Relaxed structures from a DFT study of Be on Ga's site at the perfect screw dislocation in GaP (F-43m)

They can include metastable forms and reference structures, such as a clean host or a free molecule. Learned potentials proposed many of the starting structures, and made any amorphous part.

The defect in the dipole's cell (BeGa287P288, charge +1), relaxed in r2SCAN:
576
Lattice="20.4179 -18.8984 1.9269 19.8643 18.8984 -1.9277 0 0 15.4207" pbc="T T T"
Ga 28.95 9.831 -0.941
P 13.308 8.987 -0.718
P 26.708 9.095 -0.733
Ga 13.302 6.628 -0.646
Ga 15.53 9.794 -0.579
Ga 22.234 9.864 -0.553
Ga 24.45 13.034 -0.58
P 17.796 5.891 -0.485
P 24.488 5.941 -0.546
Ga 20.018 6.697 -0.47
P 20.007 9.059 -0.515
P 15.527 12.157 -0.549
P 22.223 12.228 -0.495
Ga 17.747 12.96 -0.463
Ga 17.825 3.531 -0.34
P 17.727 15.32 -0.32
Ga 19.937 16.138 -0.294
Ga 15.789 0.366 -0.038
Ga 39.137 0.385 0.011
P 19.863 18.494 -0.037
Ga 5.56 0.46 0.094
Ga 28.875 0.521 0.206
P 24.709 -3.511 0.378
Ga 13.574 -2.843 0.371
P 5.472 2.808 0.37
Ga 34.579 3.459 0.402
Ga 26.937 -2.7 0.468
P 32.364 2.619 0.555
Ga 7.696 3.558 0.609
Ga 11.349 -6.055 0.743
P 11.393 -3.735 0.662
P 7.698 5.929 0.712
P 29.223 -6.673 0.811
Ga 30.09 6.671 0.857
P 9.937 9.04 0.949
P 30.086 9.039 0.94
Ga 9.929 6.674 1.029
P 9.089 -6.704 1.069
Ga 31.442 -5.895 1.15
P 31.42 -3.502 1.239
Ga 27.848 3.667 1.233
P 27.833 5.998 1.163
Ga 12.177 9.788 1.164
Ga 25.593 9.881 1.234
P 12.235 2.681 1.295
P 14.437 5.859 1.324
P 25.59 12.249 1.303
Ga 6.765 -2.663 1.448
Ga 16.661 6.661 1.42
Ga 23.37 6.725 1.39
P 16.653 9.024 1.367
P 23.361 9.088 1.359
Ga 18.878 9.826 1.414
Ga 14.402 12.938 1.369
P 4.552 -3.498 1.514
Ga 33.667 -2.8 1.513
P 10.3 -0.552 1.504
P 25.638 2.796 1.518
Ga 14.45 3.496 1.471
P 21.144 5.919 1.465
P 18.867 12.188 1.461
Ga 21.088 12.995 1.455
P 18.952 2.743 1.622
Ga 21.168 3.557 1.607
P 21.055 15.355 1.609
P 33.522 -0.451 1.81
Ga 12.438 0.355 1.847
Ga 25.598 0.426 1.832
P 23.415 -0.378 1.913
Ga 2.19 0.421 1.919
Ga 19.031 0.388 1.902
Ga 35.764 0.353 1.919
P 16.825 -0.432 1.952
P 6.682 -0.323 2.003
P 19.22 -16.157 2.2
Ga 21.433 -15.338 2.215
P 21.339 -3.544 2.204
Ga 16.886 -2.791 2.194
Ga 23.555 -2.727 2.244
P 14.673 -3.604 2.317
P 35.726 2.703 2.291
Ga 4.357 3.587 2.309
P 21.414 -12.977 2.352
Ga 16.932 -12.255 2.395
Ga 23.636 -12.171 2.425
P 16.932 -9.887 2.45
Ga 19.155 -9.079 2.401
P 19.148 -6.714 2.353
Ga 14.683 -5.966 2.447
Ga 21.369 -5.905 2.358
P 14.708 -13.065 2.491
P 23.636 -9.806 2.454
P 25.867 -6.636 2.511
P 28.132 -3.481 2.525
Ga 10.195 -2.801 2.499
Ga 25.861 -8.999 2.584
P 8.821 2.887 2.623
Ga 31.231 3.484 2.607
Ga 12.459 -9.114 2.653
P 12.461 -6.756 2.668
Ga 28.108 -5.856 2.686
P 31.225 5.857 2.723
Ga 28.899 0.556 2.834
Ga 8.739 0.566 2.895
Ga 28.955 9.847 2.916
P 11.076 5.873 3.022
P 32.598 -6.754 3.074
Ga 7.965 -5.865 3.056
P 28.976 2.877 3.118
Ga 11.073 3.501 3.121
Ga 26.719 6.734 3.14
P 13.296 9.019 3.141
P 26.715 9.096 3.135
P 7.985 -3.487 3.217
Ga 30.347 -2.795 3.242
Ga 13.304 6.653 3.212
P 24.491 5.947 3.312
P 20.005 9.052 3.339
Ga 15.526 9.804 3.279
Ga 22.231 9.857 3.302
P 15.517 12.167 3.314
Ga 24.448 13.025 3.269
P 34.809 -3.602 3.425
Ga 24.515 3.586 3.436
P 17.789 5.88 3.369
Ga 20.013 6.69 3.383
P 22.222 12.22 3.357
Ga 17.74 12.967 3.395
Ga 37.021 -2.791 3.547
Ga 3.404 -2.723 3.498
P 15.589 2.704 3.456
Ga 17.811 3.517 3.516
P 17.712 15.328 3.542
P 22.296 2.778 3.551
Ga 19.924 16.144 3.568
P 26.838 -0.325 3.741
P 3.259 -0.376 3.831
P 20.155 -0.403 3.85
P 36.96 -0.433 3.793
Ga 15.629 0.356 3.822
Ga 22.349 0.421 3.824
Ga 39.162 0.385 3.841
P 19.837 18.499 3.84
P 13.383 -0.457 3.92
Ga 32.587 0.347 3.897
Ga 5.44 0.428 3.916
P 22.561 -16.122 4.121
P 18.011 -3.579 4.133
Ga 20.224 -2.761 4.107
Ga 18.082 -15.384 4.156
P 24.7 -3.496 4.229
Ga 13.523 -2.809 4.225
P 30.448 -0.552 4.245
P 5.482 2.8 4.227
P 18.065 -13.02 4.304
Ga 20.287 -12.208 4.288
P 20.283 -9.843 4.33
P 22.502 -6.67 4.309
Ga 18.031 -5.941 4.276
Ga 26.917 -2.664 4.301
Ga 34.594 3.488 4.279
P 24.757 -12.952 4.358
Ga 15.814 -9.112 4.393
Ga 22.508 -9.035 4.367
P 15.812 -6.749 4.36
Ga 24.729 -5.862 4.397
P 32.38 2.674 4.448
Ga 13.592 -12.275 4.46
Ga 26.981 -12.164 4.529
P 13.593 -9.914 4.534
P 26.983 -9.806 4.533
P 11.278 -3.51 4.498
Ga 7.685 3.674 4.505
Ga 11.301 -5.907 4.592
P 7.681 6.005 4.581
P 29.23 -6.697 4.671
Ga 30.083 6.663 4.713
Ga 29.219 -9.056 4.754
P 30.083 9.031 4.79
P 9.939 9.051 4.808
P 9.082 -6.68 4.931
Ga 9.934 6.688 4.884
Ga 31.491 -6.049 5.001
P 27.849 5.92 5.03
P 31.536 -3.732 5.081
Ga 27.858 3.547 5.134
Ga 12.176 9.795 5.053
Ga 25.583 9.887 5.088
P 12.223 2.632 5.18
P 14.431 5.841 5.176
Ga 23.365 6.721 5.246
P 16.653 9.017 5.218
P 23.357 9.084 5.215
P 25.575 12.246 5.161
Ga 14.399 12.941 5.244
Ga 6.785 -2.7 5.276
Ga 14.443 3.471 5.334
P 21.14 5.92 5.319
Ga 16.657 6.652 5.275
Ga 18.879 9.824 5.266
P 18.871 12.188 5.311
Ga 21.095 12.998 5.307
P 4.559 -3.513 5.361
Ga 33.719 -2.84 5.377
P 25.628 2.803 5.375
Ga 8.712 0.523 5.513
P 18.951 2.743 5.473
Ga 21.167 3.56 5.457
P 21.067 15.361 5.457
P 33.775 -0.487 5.711
P 16.822 -0.439 5.748
Ga 19.019 0.386 5.727
Ga 25.723 0.455 5.656
P 6.574 -0.373 5.79
P 23.5 -0.363 5.765
Ga 2.181 0.421 5.809
Ga 35.926 0.355 5.787
Ga 12.348 0.319 5.917
Ga 16.878 -2.795 6.034
P 19.222 -16.158 6.051
Ga 21.434 -15.343 6.066
P 14.667 -3.612 6.141
P 21.352 -3.535 6.067
Ga 23.569 -2.714 6.108
P 35.755 2.7 6.145
Ga 4.353 3.587 6.15
P 21.416 -12.981 6.206
P 19.154 -6.708 6.214
Ga 21.377 -5.898 6.217
Ga 16.94 -12.244 6.255
Ga 23.637 -12.174 6.28
P 16.937 -9.879 6.31
P 23.632 -9.812 6.309
Ga 19.16 -9.072 6.26
Ga 14.68 -5.974 6.288
P 14.718 -13.046 6.359
Ga 25.86 -9.02 6.434
P 25.856 -6.657 6.361
P 28.092 -3.511 6.351
P 8.817 2.763 6.413
Ga 12.456 -9.119 6.476
P 12.453 -6.756 6.465
Ga 28.087 -5.873 6.53
Ga 31.192 3.489 6.506
Ga 10.194 -2.895 6.567
P 30.443 -0.571 6.554
P 31.211 5.861 6.586
Ga 28.951 9.829 6.772
Ga 7.946 -5.878 6.925
Ga 30.344 -2.892 6.893
P 10.287 -0.57 6.908
P 11.063 5.867 6.872
P 32.593 -6.747 6.991
P 28.971 2.754 7.045
Ga 11.034 3.5 6.95
Ga 26.712 6.74 6.968
P 13.308 8.986 6.993
P 26.708 9.094 6.978
P 7.946 -3.514 7.103
Ga 13.302 6.627 7.064
Ga 15.531 9.791 7.134
Ga 24.451 13.034 7.13
P 17.796 5.89 7.225
P 24.489 5.941 7.165
Ga 20.019 6.697 7.24
P 20.008 9.059 7.195
Ga 22.234 9.864 7.157
P 15.529 12.152 7.168
P 22.223 12.228 7.215
Ga 17.748 12.96 7.248
P 34.798 -3.6 7.326
Ga 3.418 -2.716 7.346
P 15.615 2.71 7.317
Ga 24.509 3.579 7.308
Ga 37.008 -2.79 7.421
P 22.289 2.776 7.404
Ga 17.825 3.531 7.37
P 17.728 15.319 7.393
Ga 19.937 16.137 7.418
Ga 32.516 0.286 7.596
P 3.343 -0.365 7.69
P 20.131 -0.399 7.693
P 26.736 -0.372 7.67
P 36.939 -0.439 7.726
Ga 15.79 0.366 7.672
Ga 22.344 0.419 7.652
Ga 39.134 0.382 7.734
P 19.867 18.493 7.678
P 13.639 -0.485 7.757
Ga 5.56 0.46 7.805
P 22.553 -16.12 7.981
Ga 18.096 -15.375 8.014
P 17.996 -3.572 7.985
Ga 20.211 -2.757 7.958
Ga 28.881 0.516 7.966
Ga 20.292 -12.206 8.142
Ga 18.022 -5.936 8.131
P 24.711 -3.51 8.088
Ga 13.574 -2.843 8.082
P 5.472 2.808 8.081
Ga 34.582 3.458 8.126
P 18.073 -13.015 8.159
P 24.759 -12.949 8.217
P 20.286 -9.843 8.186
Ga 22.51 -9.037 8.223
P 15.799 -6.74 8.216
P 22.504 -6.674 8.165
Ga 26.94 -2.698 8.187
Ga 13.58 -12.26 8.323
Ga 15.805 -9.106 8.25
Ga 24.73 -5.87 8.253
P 32.368 2.62 8.282
Ga 7.696 3.558 8.319
Ga 26.978 -12.144 8.414
P 13.574 -9.889 8.39
P 26.985 -9.788 8.402
P 11.393 -3.735 8.373
P 7.698 5.929 8.423
P 29.224 -6.671 8.522
Ga 11.35 -6.056 8.454
Ga 29.226 -9.039 8.613
Ga 30.091 6.669 8.582
Ga 9.929 6.675 8.739
P 9.937 9.041 8.659
P 30.087 9.037 8.654
P 9.09 -6.705 8.781
Ga 31.443 -5.891 8.865
P 27.832 5.997 8.876
Ga 12.177 9.789 8.875
Ga 25.593 9.881 8.945
P 31.424 -3.504 8.958
P 12.235 2.68 9.005
Ga 27.847 3.666 8.952
P 14.437 5.858 9.034
P 25.59 12.249 9.013
Ga 16.661 6.659 9.131
Ga 23.37 6.725 9.1
P 16.655 9.021 9.078
P 23.361 9.088 9.069
Ga 18.879 9.826 9.124
Ga 14.401 12.945 9.08
P 4.553 -3.499 9.224
Ga 33.66 -2.754 9.241
Ga 6.766 -2.663 9.158
P 10.3 -0.552 9.214
P 25.639 2.795 9.231
Ga 14.45 3.495 9.181
P 21.144 5.919 9.175
P 18.868 12.187 9.171
Ga 21.089 12.995 9.166
P 18.952 2.743 9.333
Ga 21.168 3.557 9.317
P 21.056 15.354 9.319
P 23.424 -0.377 9.627
Ga 2.192 0.421 9.631
Ga 12.437 0.355 9.558
Ga 19.032 0.388 9.612
Ga 25.613 0.424 9.551
P 16.825 -0.432 9.662
P 33.449 -0.436 9.655
P 6.683 -0.323 9.713
Ga 35.7 0.337 9.651
P 19.218 -16.158 9.916
Ga 21.431 -15.339 9.927
P 21.341 -3.543 9.915
Ga 16.886 -2.791 9.904
P 14.673 -3.604 10.028
Ga 23.557 -2.726 9.955
P 35.716 2.693 10.014
Ga 4.356 3.588 10.019
P 21.413 -12.977 10.064
Ga 16.933 -12.255 10.108
Ga 23.635 -12.17 10.136
Ga 19.156 -9.079 10.112
P 19.148 -6.714 10.064
Ga 21.37 -5.905 10.069
P 14.71 -13.065 10.205
P 16.932 -9.888 10.161
P 23.637 -9.805 10.165
P 25.871 -6.632 10.221
Ga 14.683 -5.966 10.158
P 28.147 -3.467 10.236
Ga 10.194 -2.801 10.21
Ga 25.863 -8.995 10.294
P 8.822 2.887 10.333
Ga 12.46 -9.115 10.366
P 12.461 -6.756 10.379
Ga 28.113 -5.843 10.396
Ga 31.25 3.457 10.368
P 31.228 5.841 10.441
Ga 28.944 0.545 10.589
Ga 8.74 0.566 10.605
Ga 28.955 9.848 10.628
P 11.076 5.873 10.732
P 32.599 -6.754 10.785
Ga 7.965 -5.865 10.767
P 28.976 2.875 10.832
Ga 11.074 3.501 10.831
P 26.714 9.097 10.846
P 7.985 -3.487 10.927
Ga 13.304 6.653 10.922
Ga 26.719 6.734 10.852
P 13.297 9.019 10.851
Ga 30.366 -2.739 10.957
P 24.49 5.947 11.023
P 20.006 9.052 11.05
Ga 15.526 9.804 10.989
Ga 22.231 9.857 11.012
P 15.518 12.166 11.021
Ga 24.449 13.026 10.98
P 34.806 -3.598 11.137
Ga 24.514 3.586 11.147
P 17.789 5.879 11.08
Ga 20.013 6.689 11.094
P 22.223 12.22 11.068
Ga 17.741 12.968 11.105
Ga 3.405 -2.723 11.208
P 15.589 2.704 11.166
Ga 17.811 3.517 11.226
P 17.713 15.329 11.25
Ga 37.015 -2.787 11.258
P 22.295 2.778 11.261
Ga 19.924 16.143 11.277
P 3.262 -0.376 11.541
P 36.953 -0.432 11.502
P 26.859 -0.324 11.46
Ga 15.629 0.356 11.532
Ga 22.349 0.421 11.533
P 19.84 18.499 11.544
P 13.382 -0.457 11.63
P 20.155 -0.403 11.56
Be 32.569 0.343 11.643
Ga 5.442 0.428 11.626
Ga 39.152 0.384 11.55
P 22.561 -16.122 11.832
P 18.011 -3.579 11.843
Ga 20.224 -2.761 11.817
Ga 18.068 -15.391 11.871
P 24.704 -3.495 11.939
Ga 13.523 -2.809 11.935
P 30.589 -0.499 11.92
P 5.483 2.8 11.937
P 18.062 -13.024 12.016
Ga 20.284 -12.21 11.999
P 20.282 -9.845 12.041
P 22.503 -6.67 12.019
Ga 18.031 -5.942 11.986
Ga 26.922 -2.663 12.01
Ga 34.542 3.458 11.996
P 24.757 -12.951 12.069
Ga 15.813 -9.114 12.105
Ga 22.507 -9.036 12.077
P 15.812 -6.75 12.07
Ga 24.73 -5.861 12.107
Ga 13.59 -12.279 12.177
Ga 26.981 -12.163 12.239
P 13.592 -9.917 12.245
P 26.984 -9.804 12.243
P 11.277 -3.51 12.208
P 32.376 2.541 12.163
Ga 7.686 3.675 12.215
Ga 11.3 -5.907 12.302
P 7.682 6.006 12.291
P 29.231 -6.694 12.379
Ga 30.087 6.66 12.424
Ga 29.22 -9.053 12.463
P 30.083 9.03 12.501
P 9.94 9.052 12.517
P 9.081 -6.679 12.642
Ga 9.934 6.689 12.594
Ga 31.491 -6.038 12.707
P 27.849 5.92 12.74
P 31.543 -3.725 12.782
Ga 27.858 3.546 12.842
Ga 12.176 9.797 12.762
Ga 25.583 9.887 12.798
P 12.223 2.632 12.89
P 14.431 5.842 12.886
P 16.653 9.018 12.928
P 23.357 9.084 12.926
P 25.575 12.246 12.872
Ga 14.398 12.948 12.943
Ga 6.785 -2.699 12.986
Ga 14.443 3.471 13.045
P 21.14 5.92 13.03
Ga 16.657 6.652 12.985
Ga 23.364 6.721 12.957
Ga 18.879 9.825 12.977
P 18.871 12.188 13.021
Ga 21.095 12.998 13.017
P 4.56 -3.513 13.072
Ga 33.71 -2.781 13.07
P 25.627 2.803 13.086
Ga 8.713 0.523 13.224
P 18.95 2.743 13.183
Ga 21.166 3.56 13.167
P 21.067 15.361 13.166
P 33.714 -0.423 13.285
Ga 19.017 0.386 13.436
Ga 25.722 0.455 13.361
P 6.575 -0.372 13.5
P 16.821 -0.439 13.457
P 23.498 -0.364 13.474
Ga 35.875 0.347 13.481
Ga 2.183 0.421 13.517
Ga 12.348 0.319 13.627
Ga 16.877 -2.796 13.744
P 19.219 -16.159 13.762
Ga 21.431 -15.344 13.776
P 21.351 -3.536 13.777
Ga 23.569 -2.715 13.816
P 21.415 -12.982 13.917
P 19.152 -6.71 13.924
Ga 21.376 -5.9 13.927
P 14.666 -3.612 13.851
P 35.75 2.698 13.851
Ga 4.353 3.587 13.86
Ga 16.929 -12.254 13.966
Ga 23.637 -12.174 13.99
P 16.933 -9.885 14.021
P 23.632 -9.812 14.019
Ga 19.157 -9.076 13.97
Ga 14.68 -5.974 13.998
P 14.71 -13.064 14.072
Ga 25.86 -9.02 14.144
P 25.856 -6.657 14.07
P 28.094 -3.511 14.059
P 8.817 2.763 14.123
Ga 12.455 -9.12 14.187
P 12.453 -6.756 14.175
Ga 28.088 -5.872 14.238
P 30.441 -0.564 14.222
Ga 31.222 3.465 14.155
Ga 10.194 -2.895 14.277
P 31.212 5.846 14.291
Ga 7.945 -5.877 14.635
Ga 30.347 -2.88 14.583
P 10.287 -0.569 14.618
P 11.063 5.868 14.582
P 32.593 -6.744 14.697
Ga 11.035 3.501 14.66
Ga 26.711 6.74 14.677
P 7.946 -3.513 14.814
P 28.983 2.764 14.75
P 34.798 -3.59 15.009
P 15.614 2.71 15.027
Ga 24.507 3.58 15.017
Ga 37.009 -2.79 15.127
Ga 3.418 -2.716 15.057
P 22.287 2.777 15.113
Ga 32.511 0.304 15.199
P 3.343 -0.365 15.4
P 20.128 -0.4 15.402
P 26.728 -0.373 15.378
P 36.942 -0.437 15.407
Ga 22.339 0.419 15.358
P 13.639 -0.485 15.467
P 22.554 -16.119 15.69
Ga 18.088 -15.376 15.721
P 17.995 -3.573 15.695
Ga 20.21 -2.757 15.667
Ga 18.021 -5.937 15.841
P 18.072 -13.016 15.869
P 24.759 -12.949 15.927
Ga 20.29 -12.207 15.851
P 20.285 -9.844 15.896
Ga 22.509 -9.038 15.933
P 15.799 -6.741 15.926
P 22.503 -6.675 15.875
Ga 13.575 -12.264 16.027
Ga 15.803 -9.108 15.959
Ga 24.729 -5.872 15.962
Ga 26.979 -12.144 16.124
P 13.573 -9.891 16.1
P 26.985 -9.788 16.112
Ga 29.227 -9.041 16.322
